Relaxed point defects in CaSrSiO4 (Pnma)

Each is one defect in a periodic cell, named by the atoms that it adds and removes. Nearby atoms may have rearranged, and its site needn't be the most stable one. Unless it was free, the lattice is the bulk crystal's, which may come from another functional.

O in place of one Sr atom (Ca16O65Si16Sr15, charge -4), loosely relaxed in r2SCAN:
112
Lattice="0 -7.0162 -10.171 0 7.0162 -10.171 11.7301 -7.0162 0" pbc="T T T"
O 7.62 -3.984 -19.351
Ca 5.877 -3.533 -17.809
Sr 2.554 -1.353 -17.698
Sr 9.329 -5.183 -17.644
O 9.807 -7.511 -16.78
O 11.591 -4.983 -16.799
O 1.927 0.963 -16.823
O 0.386 -1.76 -16.67
O 6.787 -5.297 -16.446
O 6.433 -1.876 -16.339
O 4.153 -3.149 -16.242
O 4.256 -0.524 -16.181
Si 4.943 -1.854 -15.61
Sr 3.299 -5.23 -15.393
Ca 0.127 0.233 -15.4
Ca 11.694 -10.506 -15.24
Sr 8.546 -1.812 -15.191
Si 6.885 -5.281 -14.827
O 7.638 -6.607 -14.201
O 7.663 -3.975 -14.206
O 5.397 -5.277 -14.093
O 5.013 -1.882 -13.978
O 10.688 -8.842 -13.888
O 11.311 -5.22 -13.756
O 1.805 -3.918 -13.809
O 1.729 0.396 -13.581
O 1.921 3.084 -13.566
Si 1.075 -5.238 -13.147
Si 1.057 1.788 -13.061
Sr 2.579 -1.71 -12.901
Ca 5.819 -0.007 -12.775
Ca 5.887 -7.017 -12.662
Sr 9.235 -5.271 -12.661
Ca 5.902 -3.544 -12.64
Si 10.684 -8.797 -12.265
Si 10.581 -1.742 -12.314
O 9.855 -3.077 -11.671
O 0.376 5.266 -11.667
O 9.943 -10.105 -11.582
O 9.925 -7.471 -11.635
O 0.479 -1.765 -11.618
O 9.797 -0.462 -11.619
O 1.027 -5.199 -11.535
O 6.77 1.71 -11.396
O 0.955 1.832 -11.41
O 6.841 -5.282 -11.323
O 6.388 -8.767 -11.24
O 4.128 -7.43 -11.159
O 4.042 -3.093 -11.158
O 6.304 -1.755 -11.25
O 4.032 -0.452 -11.17
Si 4.807 -1.767 -10.555
Si 4.891 -8.743 -10.52
Sr 3.276 1.813 -10.313
Sr 3.213 -5.3 -10.174
Ca 0.037 0.061 -10.223
Ca 0.015 3.579 -10.152
Ca 0.082 -3.52 -10.108
Sr 8.403 -1.779 -9.98
Sr 8.524 -8.822 -9.87
Si 6.87 1.707 -9.769
Si 6.89 -5.29 -9.692
O 7.688 -6.589 -9.071
O 7.586 -3.945 -9.052
O 7.623 0.396 -9.137
O 11.2 -12.331 -9.004
O 1.608 -6.664 -8.976
O 5.383 -5.333 -9.012
O 5.37 1.706 -9.049
O 4.973 -8.728 -8.9
O 11.044 -8.65 -8.867
O 4.879 -1.779 -8.924
O 10.694 -1.803 -8.829
O 11.277 -5.205 -8.74
O 1.821 0.525 -8.671
O 1.803 3.161 -8.641
O 1.736 -4.024 -8.465
Si 1.047 1.839 -8.032
Si 0.918 -5.441 -7.915
Sr 2.496 -1.675 -7.882
Ca 5.906 -0.024 -7.603
Ca 5.878 -7.018 -7.472
Sr 9.182 -5.267 -7.476
Ca 5.683 -3.609 -7.515
Si 10.764 -8.744 -7.25
Si 10.627 -1.775 -7.202
O 9.556 -9.803 -7.034
O 10.143 -7.344 -6.599
O 9.898 -3.114 -6.561
O 0.484 -1.917 -6.461
O 0.975 1.781 -6.405
O 6.888 -5.227 -6.274
O 6.229 -1.82 -6.158
O 4.062 -0.344 -6.151
O 3.83 -2.919 -6.101
Ca 1.737 -3.996 -5.672
Si 4.721 -1.693 -5.478
Sr 8.432 -1.755 -4.957
Ca 0.068 -0.111 -5.038
Si 6.927 -5.254 -4.643
O 7.7 -6.594 -4.067
O 7.716 -3.939 -4.014
O 5.465 -5.234 -3.933
O 4.83 -1.68 -3.85
O 10.611 -8.595 -3.733
O 11.293 -5.283 -3.645
O 1.859 0.454 -3.568
Ca 5.82 -3.511 -2.558
Sr 2.557 -1.752 -2.559
Sr 9.163 -5.27 -2.387
O 4.117 -3.039 -0.972
Ca 11.638 -7.001 -0.105

O in place of one Sr atom (Ca16O65Si16Sr15, charge -1, atomic moments summing to 0.8 μB), loosely relaxed in r2SCAN:
112
Lattice="0 -7.0162 -10.171 0 7.0162 -10.171 11.7301 -7.0162 0" pbc="T T T"
O 7.667 -3.989 -19.306
Sr 2.591 -1.729 -17.903
Ca 5.876 -3.529 -17.808
Sr 9.212 -5.281 -17.633
O 9.919 -7.487 -16.753
O 0.463 -1.792 -16.701
O 0.621 1.757 -16.671
O 6.786 -5.344 -16.471
O 6.353 -1.8 -16.357
O 4.116 -3.184 -16.293
O 4.047 -0.574 -16.31
Si 4.835 -1.831 -15.67
Sr 3.28 -5.264 -15.373
Ca 0.161 0.018 -15.265
Sr 8.455 -1.772 -15.124
Si 6.881 -5.308 -14.845
O 7.646 -6.623 -14.217
O 7.654 -3.986 -14.248
O 5.389 -5.309 -14.123
O 4.924 -1.847 -14.038
O 10.781 -8.781 -13.947
O 11.263 -5.279 -13.838
O 1.806 -3.966 -13.76
O 1.72 0.367 -13.578
O 1.716 3.126 -13.563
Si 1.049 -5.285 -13.127
Si 1.021 1.742 -13.071
Sr 2.569 -1.74 -12.87
Ca 5.765 0.015 -12.816
Ca 5.879 -3.522 -12.712
Ca 5.914 -6.983 -12.604
Sr 9.199 -5.273 -12.63
Si 10.687 -8.777 -12.323
Si 10.7 -1.775 -12.326
O 9.908 -10.095 -11.708
O 9.91 -7.471 -11.69
O 9.921 -3.082 -11.701
O 9.926 -0.457 -11.708
O 0.45 -1.774 -11.608
O 0.453 5.25 -11.59
O 0.985 -5.285 -11.505
O 6.881 -5.261 -11.383
O 0.856 1.74 -11.431
O 6.807 1.712 -11.386
O 6.325 -1.744 -11.304
O 6.347 -8.784 -11.244
O 4.084 -7.448 -11.15
O 4.075 -3.094 -11.185
O 4.045 -0.461 -11.179
Si 4.839 -1.767 -10.583
Si 4.849 -8.771 -10.536
Sr 3.256 1.758 -10.355
Ca 11.696 -10.548 -10.229
Ca 11.704 -7.022 -10.185
Sr 3.272 -5.269 -10.233
Ca 11.708 -3.524 -10.163
Ca 11.717 -0.022 -10.195
Sr 8.446 -1.758 -10.089
Sr 8.448 -8.8 -10.014
Si 6.948 -5.296 -9.759
Si 6.896 1.715 -9.76
O 7.683 -6.611 -9.115
O 5.439 -5.267 -9.08
O 7.719 -3.97 -9.148
O 7.645 0.393 -9.118
O 5.386 1.716 -9.067
O 11.186 -12.294 -8.875
O 4.932 -8.771 -8.915
O 4.935 -1.783 -8.946
O 10.8 -8.783 -8.844
O 10.753 -1.771 -8.846
O 1.727 -6.576 -8.667
O 11.27 -5.278 -8.718
O 1.701 -3.94 -8.692
O 1.807 0.433 -8.675
O 1.804 3.065 -8.664
Si 0.924 -5.264 -8.072
Si 1.046 1.75 -8.037
Sr 2.503 -1.747 -7.895
Ca 5.983 -3.546 -7.687
Ca 5.855 -0.027 -7.661
Ca 5.777 -6.969 -7.512
Sr 9.175 -5.302 -7.479
Si 10.722 -8.791 -7.214
Si 10.688 -1.774 -7.216
O 9.946 -10.089 -6.587
O 9.967 -7.468 -6.586
O 3.815 -3.745 -6.62
O 9.927 -3.097 -6.589
O 0.505 -1.76 -6.533
O 0.972 1.735 -6.409
O 6.893 -5.216 -6.311
O 6.234 -1.867 -6.147
O 4.014 -0.5 -6.131
O 3.769 -3.015 -5.5
Si 4.863 -1.62 -5.34
Ca 0.141 -3.55 -5.073
Ca 0.021 -0.029 -5.078
Ca 0 3.493 -5.082
Sr 8.488 -1.767 -4.93
Si 6.92 -5.231 -4.676
O 7.683 -6.574 -4.077
O 5.453 -5.2 -3.976
O 7.721 -3.929 -4.037
O 10.795 -8.782 -3.776
O 4.942 -1.622 -3.752
O 11.274 -5.285 -3.648
O 1.814 0.413 -3.58
Sr 2.56 -1.793 -2.618
Ca 5.857 -3.536 -2.525
Sr 9.142 -5.288 -2.416
O 4.08 -3.065 -0.994

O in place of one Sr atom (Ca16O65Si16Sr15, charge -3, atomic moments summing to 0.9 μB), loosely relaxed in r2SCAN:
112
Lattice="0 -7.0162 -10.171 0 7.0162 -10.171 11.7301 -7.0162 0" pbc="T T T"
O 7.651 -3.979 -19.345
Ca 5.906 -3.528 -17.801
Sr 2.548 -1.58 -17.804
Sr 9.29 -5.224 -17.652
O 9.844 -7.5 -16.757
O 11.713 -5.021 -16.752
O 0.408 -1.764 -16.656
O 1.809 1.051 -16.716
O 6.83 -5.295 -16.457
O 4.14 -3.162 -16.276
O 6.395 -1.83 -16.339
O 4.142 -0.55 -16.275
Si 4.886 -1.834 -15.646
Sr 3.29 -5.24 -15.379
Ca 0.07 0.137 -15.269
Sr 8.537 -1.81 -15.199
Si 6.9 -5.279 -14.833
O 7.653 -6.601 -14.201
O 7.663 -3.964 -14.211
O 5.405 -5.278 -14.118
O 4.95 -1.848 -14.014
O 10.72 -8.793 -13.901
O 1.796 -3.922 -13.783
O 11.29 -5.226 -13.747
O 1.714 0.401 -13.565
O 1.896 3.095 -13.543
Si 1.065 -5.245 -13.133
Si 1.037 1.792 -13.048
Sr 2.578 -1.707 -12.882
Ca 5.816 -0.002 -12.783
Ca 5.889 -7.014 -12.672
Ca 5.889 -3.528 -12.676
Sr 9.216 -5.25 -12.637
Si 10.69 -8.781 -12.274
Si 10.584 -1.721 -12.299
O 9.854 -3.056 -11.66
O 9.948 -10.102 -11.617
O 9.924 -7.466 -11.634
O 0.476 -1.759 -11.608
O 9.825 -0.435 -11.587
O 0.382 5.273 -11.649
O 1.015 -5.222 -11.515
O 6.781 1.717 -11.396
O 0.936 1.831 -11.399
O 6.386 -8.779 -11.258
O 6.823 -5.268 -11.334
O 6.311 -1.75 -11.272
O 4.127 -7.439 -11.157
O 4.05 -3.085 -11.166
O 4.041 -0.446 -11.167
Si 4.821 -1.762 -10.564
Si 4.894 -8.758 -10.534
Sr 3.278 1.802 -10.321
Sr 3.25 -5.292 -10.222
Ca 11.712 -3.453 -10.162
Ca 0.024 0.057 -10.206
Ca 0.071 -3.513 -10.137
Sr 8.399 -1.776 -9.986
Sr 8.508 -8.806 -9.916
Si 6.885 1.719 -9.77
Si 6.885 -5.28 -9.704
O 7.671 -6.589 -9.088
O 7.599 -3.946 -9.06
O 7.645 0.41 -9.129
O 5.387 1.724 -9.052
O 5.378 -5.311 -9.018
O 11.241 -12.331 -8.947
O 4.97 -8.758 -8.913
O 11.043 -8.688 -8.856
O 1.675 -6.662 -8.899
O 4.904 -1.774 -8.933
O 10.722 -1.776 -8.82
O 11.266 -5.208 -8.73
O 1.817 0.531 -8.67
O 1.787 3.163 -8.635
O 1.767 -4.025 -8.481
Si 0.952 -5.417 -7.975
Si 1.035 1.833 -8.026
Sr 2.527 -1.655 -7.908
Ca 5.904 -0.015 -7.61
Ca 5.838 -7.011 -7.502
Sr 9.17 -5.282 -7.469
Ca 5.709 -3.593 -7.523
Si 10.787 -8.778 -7.235
Si 10.649 -1.772 -7.193
O 9.658 -9.904 -6.953
O 10.131 -7.388 -6.606
O 9.904 -3.106 -6.566
O 0.519 -1.914 -6.454
O 0.966 1.782 -6.4
O 6.878 -5.24 -6.29
O 6.233 -1.808 -6.158
O 4.063 -0.34 -6.165
O 3.829 -2.915 -6.105
Ca 1.73 -3.859 -5.606
Si 4.722 -1.686 -5.485
Ca 11.692 -3.507 -5.061
Sr 8.423 -1.76 -4.956
Ca 0.053 -0.104 -5.034
Si 6.922 -5.261 -4.659
O 7.699 -6.595 -4.074
O 5.456 -5.245 -3.955
O 7.709 -3.943 -4.031
O 4.823 -1.675 -3.858
O 10.599 -8.577 -3.718
O 11.286 -5.286 -3.635
O 1.847 0.448 -3.555
Ca 5.811 -3.518 -2.58
Sr 2.559 -1.744 -2.552
Sr 9.151 -5.279 -2.4
O 4.109 -3.047 -0.985
Ca 11.671 -7.014 -0.078

O in place of one Sr atom (Ca16O65Si16Sr15, charge +1, atomic moments summing to 0.9 μB), loosely relaxed in r2SCAN:
112
Lattice="0 -7.0162 -10.171 0 7.0162 -10.171 11.7301 -7.0162 0" pbc="T T T"
O 7.636 -3.937 -19.342
Sr 2.544 -1.706 -17.919
Ca 5.871 -3.479 -17.799
Sr 9.183 -5.263 -17.683
O 9.901 -7.476 -16.783
O 0.448 -1.764 -16.698
O 0.588 1.751 -16.673
O 6.779 -5.256 -16.485
O 6.349 -1.712 -16.348
O 4.05 -2.974 -16.246
O 4.083 -0.387 -16.216
Si 4.884 -1.72 -15.603
Sr 3.271 -5.262 -15.401
Ca 0.032 0.027 -15.319
Sr 8.469 -1.785 -15.126
Si 6.875 -5.26 -14.859
O 7.637 -6.579 -14.234
O 5.374 -5.257 -14.151
O 7.638 -3.944 -14.232
O 10.78 -8.734 -13.961
O 4.966 -1.721 -13.989
O 11.258 -5.262 -13.799
O 1.793 -3.945 -13.772
O 1.777 0.444 -13.635
O 1.782 3.055 -13.631
Si 1.032 -5.262 -13.138
Si 0.979 1.75 -13.048
Sr 2.602 -1.804 -12.836
Ca 5.863 -6.999 -12.698
Ca 5.867 -3.527 -12.691
Sr 9.128 -5.263 -12.592
Ca 5.853 -0.038 -12.641
Si 10.695 -8.736 -12.337
Si 10.695 -1.79 -12.335
O 9.924 -10.056 -11.723
O 9.943 -7.427 -11.687
O 9.941 -3.098 -11.685
O 9.924 -0.468 -11.723
O 0.473 -1.73 -11.647
O 0.474 5.235 -11.645
O 0.966 -5.263 -11.516
O 6.808 -5.263 -11.405
O 0.921 1.749 -11.437
O 6.729 1.759 -11.402
O 6.311 -8.768 -11.267
O 6.316 -1.764 -11.258
O 4.05 -7.44 -11.194
O 4.051 -3.083 -11.192
O 4.061 -0.448 -11.182
Si 4.811 -8.751 -10.554
Si 4.814 -1.774 -10.551
Sr 3.284 1.751 -10.271
Ca 11.721 -10.512 -10.219
Sr 3.248 -5.261 -10.24
Ca 0.015 3.523 -10.15
Sr 8.444 -8.761 -10.052
Ca 0.016 -0.024 -10.144
Sr 8.447 -1.765 -10.042
Si 6.888 -5.261 -9.779
Si 6.862 1.758 -9.763
O 7.647 -6.583 -9.163
O 7.648 -3.942 -9.161
O 7.637 0.436 -9.174
O 5.392 -5.262 -9.071
O 5.378 1.759 -9.031
O 11.176 -12.281 -8.905
O 10.765 -8.76 -8.858
O 4.893 -8.736 -8.928
O 4.895 -1.784 -8.926
O 10.77 -1.772 -8.857
O 11.316 -5.264 -8.756
O 1.704 -6.581 -8.661
O 1.703 -3.948 -8.663
O 1.836 0.427 -8.632
O 1.835 3.078 -8.634
Si 0.9 -5.264 -8.079
Si 1.069 1.752 -8.025
Sr 2.555 -1.811 -7.732
Ca 5.85 -6.973 -7.622
Sr 9.207 -5.263 -7.61
Ca 5.837 -3.553 -7.608
Ca 5.868 -0.022 -7.626
Si 10.678 -8.759 -7.23
Si 10.677 -1.77 -7.229
O 9.906 -10.069 -6.608
O 9.921 -7.437 -6.602
O 9.921 -3.091 -6.598
O 0.448 -1.746 -6.528
O 7.024 -5.274 -6.362
O 0.956 1.755 -6.402
O 6.344 -1.785 -6.183
O 4.081 -3.104 -6.065
O 4.059 -0.5 -6.079
Si 4.868 -1.781 -5.449
O 4.439 -5.343 -5.334
Ca 11.715 -7.017 -5.094
Ca 0.043 -3.538 -5.149
Ca 11.714 -3.507 -5.092
Sr 8.455 -1.73 -4.959
Si 7.053 -5.279 -4.774
O 5.325 -5.312 -4.284
O 7.602 -6.583 -3.998
O 7.57 -3.96 -4.004
O 10.785 -8.809 -3.788
O 4.955 -1.776 -3.829
O 11.248 -5.263 -3.647
O 1.794 0.439 -3.602
Sr 2.601 -1.704 -2.67
Ca 5.826 -3.474 -2.49
Sr 9.173 -5.262 -2.337
O 4.051 -3.059 -1.007
Ca 11.721 -7.031 -0.049

O in place of one Ca atom (Ca15O65Si16Sr16, charge -2), loosely relaxed in r2SCAN:
112
Lattice="0 -7.0162 -10.171 0 7.0162 -10.171 11.7301 -7.0162 0" pbc="T T T"
O 7.587 -3.951 -19.327
Sr 2.561 -1.765 -17.938
Sr 9.101 -5.326 -17.761
Ca 5.87 -3.501 -17.801
O 9.875 -7.516 -16.762
O 0.417 -1.794 -16.738
O 6.78 -5.281 -16.484
O 1.108 1.778 -16.529
O 6.367 -1.754 -16.363
O 4.102 -3.071 -16.304
O 4.099 -0.451 -16.267
Si 4.868 -1.765 -15.658
Sr 3.313 -5.267 -15.466
Ca 0.014 -0.019 -15.319
Sr 8.492 -1.744 -15.066
Si 6.885 -5.271 -14.859
O 7.647 -6.588 -14.236
O 7.658 -3.958 -14.242
O 5.389 -5.269 -14.147
O 1.86 -3.903 -13.956
O 4.949 -1.781 -14.032
O 10.817 -8.741 -13.939
O 11.285 -5.3 -13.87
O 1.808 0.395 -13.756
O 1.829 3.038 -13.737
Si 1.15 -5.184 -13.173
Si 1.043 1.721 -13.137
Sr 2.568 -1.81 -12.823
Ca 5.855 -7.034 -12.73
Ca 5.888 -3.526 -12.7
Ca 5.928 -0.032 -12.718
Sr 9.181 -5.279 -12.613
Si 10.673 -1.804 -12.385
Si 10.712 -8.768 -12.313
O 9.614 -0.62 -12.05
O 9.912 -10.07 -11.724
O 9.941 -7.45 -11.688
O 9.969 -3.165 -11.733
O 0.407 5.271 -11.678
O 1.237 -4.965 -11.596
O 0.466 -1.774 -11.591
O 0.95 1.716 -11.513
O 6.832 -5.296 -11.405
O 6.759 1.744 -11.392
O 6.348 -8.79 -11.294
O 6.343 -1.773 -11.273
O 4.102 -7.471 -11.223
O 4.093 -3.089 -11.212
O 4.084 -0.45 -11.217
Si 4.851 -8.783 -10.583
Si 4.843 -1.768 -10.586
Sr 3.293 -5.315 -10.324
Sr 3.264 1.74 -10.339
Ca 11.712 -10.664 -10.2
Ca 11.726 -7.036 -10.175
Ca 0.005 3.608 -10.184
Sr 8.462 -8.806 -10.052
Sr 8.531 -1.688 -10.113
Si 6.921 -5.274 -9.777
Si 6.823 1.745 -9.769
O 10.568 -12.544 -9.617
O 7.678 -3.948 -9.17
O 7.679 -6.596 -9.148
O 5.426 -5.27 -9.071
O 7.549 0.413 -9.147
O 4.935 -8.769 -8.957
O 4.894 -1.764 -8.958
O 5.329 1.76 -9.047
O 10.759 -8.783 -8.854
O 11.278 -5.272 -8.768
O 10.559 -2.057 -8.778
O 1.848 -3.941 -8.687
O 1.81 0.421 -8.682
O 1.822 3.052 -8.671
O 2.108 -6.536 -8.501
O 11.341 -12.266 -8.341
Si 1.038 1.741 -8.062
Si 1.263 -5.289 -7.976
Sr 2.569 -1.768 -7.771
Ca 5.891 -3.507 -7.659
Ca 5.865 -7.008 -7.626
Ca 5.832 -0.02 -7.639
Sr 9.182 -5.244 -7.534
Si 10.684 -8.782 -7.227
Si 10.606 -1.851 -7.197
O 9.909 -10.095 -6.608
O 9.945 -7.449 -6.593
O 0.466 -1.765 -6.544
O 9.886 -3.133 -6.426
O 0.948 1.725 -6.436
O 6.827 -5.235 -6.302
O 6.331 -1.764 -6.196
O 4.08 -3.102 -6.134
O 4.056 -0.472 -6.127
Si 4.828 -1.783 -5.498
Sr 3.34 -5.288 -5.174
Ca 0.029 -3.54 -5.128
Ca 11.726 -3.525 -5.091
Ca 0.021 -0.019 -5.057
Sr 8.435 -1.774 -4.902
Si 6.926 -5.252 -4.673
O 7.691 -6.568 -4.077
O 5.427 -5.28 -3.962
O 7.667 -3.942 -4.016
O 10.856 -8.873 -3.855
O 4.907 -1.778 -3.873
O 11.336 -5.253 -3.615
O 1.882 0.481 -3.61
Sr 2.503 -1.724 -2.603
Ca 5.859 -3.526 -2.544
Sr 9.23 -5.323 -2.312
O 4.073 -3.081 -1.021

O in place of one Ca atom (Ca15O65Si16Sr16, charge -4), relaxed in r2SCAN:
112
Lattice="0 -7.0162 -10.171 0 7.0162 -10.171 11.7301 -7.0162 0" pbc="T T T"
O 7.519 -3.903 -19.318
Sr 9.317 -5.348 -18.089
Sr 2.559 -1.735 -17.933
Ca 5.913 -3.473 -17.746
O 9.931 -7.5 -16.768
O 0.434 -1.859 -16.727
O 6.73 -5.245 -16.431
O 1.234 1.53 -16.401
O 4.11 -3.045 -16.28
O 6.384 -1.735 -16.301
O 4.123 -0.43 -16.24
Si 4.877 -1.748 -15.621
Sr 3.359 -5.23 -15.452
Ca 0.088 -0.095 -15.279
Sr 8.545 -1.717 -14.969
Si 6.887 -5.238 -14.82
O 7.625 -6.577 -14.206
O 7.684 -3.945 -14.197
O 5.4 -5.207 -14.075
O 4.935 -1.783 -13.993
O 10.846 -8.775 -13.947
O 11.317 -5.334 -13.899
O 1.878 -3.926 -13.941
O 1.839 0.352 -13.669
O 1.869 3.008 -13.716
Si 1.193 -5.238 -13.188
Si 1.058 1.705 -13.133
Ca 5.832 -6.982 -12.683
Sr 2.564 -1.865 -12.737
Ca 5.867 -0.003 -12.718
Sr 9.215 -5.307 -12.63
Ca 5.985 -3.482 -12.615
Si 10.721 -1.921 -12.555
O 9.523 -0.815 -12.58
Si 10.702 -8.811 -12.319
O 9.787 -10.066 -11.835
O 10.038 -3.224 -11.806
O 9.968 -7.462 -11.712
O 0.346 5.341 -11.684
O 1.302 -5.075 -11.606
O 0.425 -1.896 -11.559
O 0.924 1.722 -11.505
O 6.892 -5.299 -11.375
O 6.634 1.743 -11.354
O 6.314 -8.751 -11.271
O 4.069 -7.445 -11.198
O 4.179 -3.075 -11.16
O 6.399 -1.679 -11.218
O 4.075 -0.448 -11.195
Si 4.821 -8.752 -10.557
Si 4.893 -1.724 -10.544
Ca 11.33 -11.205 -10.385
O 9.737 -12.749 -10.3
Sr 3.262 1.755 -10.35
Ca 11.725 -7.103 -10.162
Sr 3.291 -5.302 -10.222
Ca 11.702 -3.404 -10.195
Sr 8.815 -1.126 -10.248
Sr 8.439 -8.811 -10.085
Si 6.96 -5.272 -9.744
Si 6.761 1.777 -9.73
O 7.7 -6.609 -9.116
O 5.456 -5.292 -9.065
O 7.691 -3.958 -9.116
O 7.394 0.433 -9.049
O 5.259 1.836 -8.993
O 4.918 -8.739 -8.933
O 4.891 -1.706 -8.919
O 10.581 -8.657 -8.849
O 11.279 -5.278 -8.769
O 10.58 -2.028 -8.777
O 1.82 0.424 -8.699
O 1.815 3.063 -8.688
O 1.945 -6.611 -8.569
O 11.604 -11.807 -8.271
O 2.404 -4.09 -8.264
Si 1.046 1.742 -8.079
Si 1.348 -5.279 -7.861
Ca 5.865 -3.464 -7.681
Sr 2.603 -1.778 -7.733
Ca 5.887 -7.004 -7.598
Ca 5.799 0.041 -7.574
Sr 9.181 -5.233 -7.523
Si 10.606 -8.75 -7.234
Si 10.627 -1.856 -7.191
O 9.817 -10.053 -6.622
O 0.429 -1.785 -6.645
O 9.948 -7.411 -6.5
O 9.884 -3.128 -6.424
O 0.977 1.717 -6.449
O 6.742 -5.195 -6.304
O 6.342 -1.719 -6.162
O 4.053 -0.442 -6.065
O 4.113 -3.057 -6.043
Ca 0.029 -3.694 -5.355
Si 4.854 -1.74 -5.441
Sr 3.368 -5.25 -5.178
Ca 11.726 -3.566 -5.083
Ca 0.081 -0.085 -5.078
Sr 8.449 -1.737 -4.905
Si 6.857 -5.209 -4.679
O 7.583 -6.55 -4.116
O 11.111 -9.069 -3.97
O 7.614 -3.9 -4.049
O 5.387 -5.223 -3.914
O 4.936 -1.719 -3.816
O 1.931 0.452 -3.662
O 11.377 -5.301 -3.613
Sr 2.47 -1.733 -2.606
Ca 5.861 -3.489 -2.508
Sr 9.166 -5.394 -2.388
O 4.043 -3.047 -1.003

O in place of one Ca atom (Ca15O65Si16Sr16, charge -1, atomic moments summing to 0.9 μB), loosely relaxed in r2SCAN:
112
Lattice="0 -7.0162 -10.171 0 7.0162 -10.171 11.7301 -7.0162 0" pbc="T T T"
O 7.656 -3.973 -19.3
O 11.419 -5.902 -18.621
Sr 2.576 -1.788 -17.903
Ca 5.869 -3.506 -17.815
Sr 9.055 -5.349 -17.629
O 9.851 -7.514 -16.724
O 0.415 -1.754 -16.723
O 6.777 -5.285 -16.482
O 0.982 1.764 -16.531
O 6.366 -1.758 -16.385
O 4.114 -3.087 -16.295
O 4.091 -0.47 -16.237
Si 4.881 -1.78 -15.652
Sr 3.306 -5.276 -15.459
Ca 11.701 -7.037 -15.262
Sr 8.48 -1.756 -15.117
Si 6.881 -5.276 -14.854
O 7.652 -3.954 -14.253
O 7.658 -6.586 -14.238
O 5.387 -5.283 -14.144
O 10.758 -8.745 -13.957
O 4.978 -1.795 -14.027
O 1.852 -3.899 -13.929
O 11.274 -5.271 -13.845
O 1.797 0.423 -13.756
O 1.823 3.058 -13.757
Si 1.132 -5.193 -13.18
Si 1.041 1.751 -13.132
Sr 2.602 -1.771 -12.88
Ca 5.875 -7.056 -12.735
Ca 5.876 -3.537 -12.696
Ca 5.949 -0.043 -12.704
Sr 9.166 -5.232 -12.599
Si 10.679 -1.74 -12.352
Si 10.685 -8.732 -12.336
O 9.683 -0.527 -11.928
O 9.943 -10.057 -11.708
O 9.912 -7.43 -11.695
O 9.962 -3.103 -11.722
O 0.47 -1.692 -11.669
O 0.428 5.293 -11.678
O 1.198 -5.008 -11.589
O 0.956 1.76 -11.509
O 6.827 -5.303 -11.408
O 6.813 1.737 -11.383
O 6.352 -8.81 -11.285
O 6.328 -1.792 -11.258
O 4.11 -7.474 -11.226
O 4.051 -3.084 -11.208
O 4.082 -0.446 -11.227
Si 4.849 -8.794 -10.585
Si 4.822 -1.771 -10.586
Sr 3.297 -5.326 -10.354
Ca 0.084 -3.49 -10.331
Sr 3.273 1.746 -10.333
Ca 11.72 -6.981 -10.202
Ca 0.016 3.642 -10.171
Sr 8.517 -1.711 -10.095
Sr 8.463 -8.795 -10.035
Si 6.915 -5.28 -9.78
Si 6.875 1.736 -9.759
O 10.717 -12.414 -9.482
O 7.685 -3.964 -9.171
O 7.663 -6.603 -9.142
O 5.413 -5.261 -9.087
O 7.6 0.412 -9.11
O 5.369 1.758 -9.066
O 4.924 -8.784 -8.959
O 4.867 -1.767 -8.957
O 10.833 -8.79 -8.888
O 11.269 -5.243 -8.774
O 10.581 -1.973 -8.78
O 1.621 -3.95 -8.688
O 1.795 0.431 -8.684
O 1.827 3.06 -8.664
O 2.306 -6.473 -8.375
Si 1.028 1.755 -8.063
Si 1.298 -5.331 -7.933
Sr 2.55 -1.757 -7.786
Ca 5.893 -3.512 -7.666
Ca 5.825 -7.007 -7.638
Ca 5.822 -0.025 -7.645
Sr 9.173 -5.257 -7.524
Si 10.727 -8.801 -7.261
Si 10.607 -1.824 -7.191
O 9.98 -10.152 -6.674
O 9.936 -7.497 -6.639
O 9.89 -3.125 -6.456
O 0.482 -1.758 -6.527
O 0.932 1.737 -6.438
O 6.808 -5.253 -6.311
O 4.058 -3.113 -6.157
O 6.312 -1.772 -6.209
O 4.034 -0.486 -6.139
Si 4.811 -1.797 -5.51
Sr 3.33 -5.3 -5.178
Ca 0.019 -3.498 -5.076
Ca 11.725 -3.514 -5.1
Ca 0 -0.003 -5.073
Sr 8.404 -1.788 -4.913
Si 6.911 -5.275 -4.684
O 7.692 -6.589 -4.093
O 5.416 -5.308 -3.962
O 7.65 -3.961 -4.031
O 4.899 -1.796 -3.885
O 10.807 -8.809 -3.828
O 11.325 -5.242 -3.633
O 1.863 0.48 -3.625
Sr 2.514 -1.718 -2.617
Ca 5.851 -3.545 -2.543
Sr 9.207 -5.296 -2.381
O 4.069 -3.086 -1.032
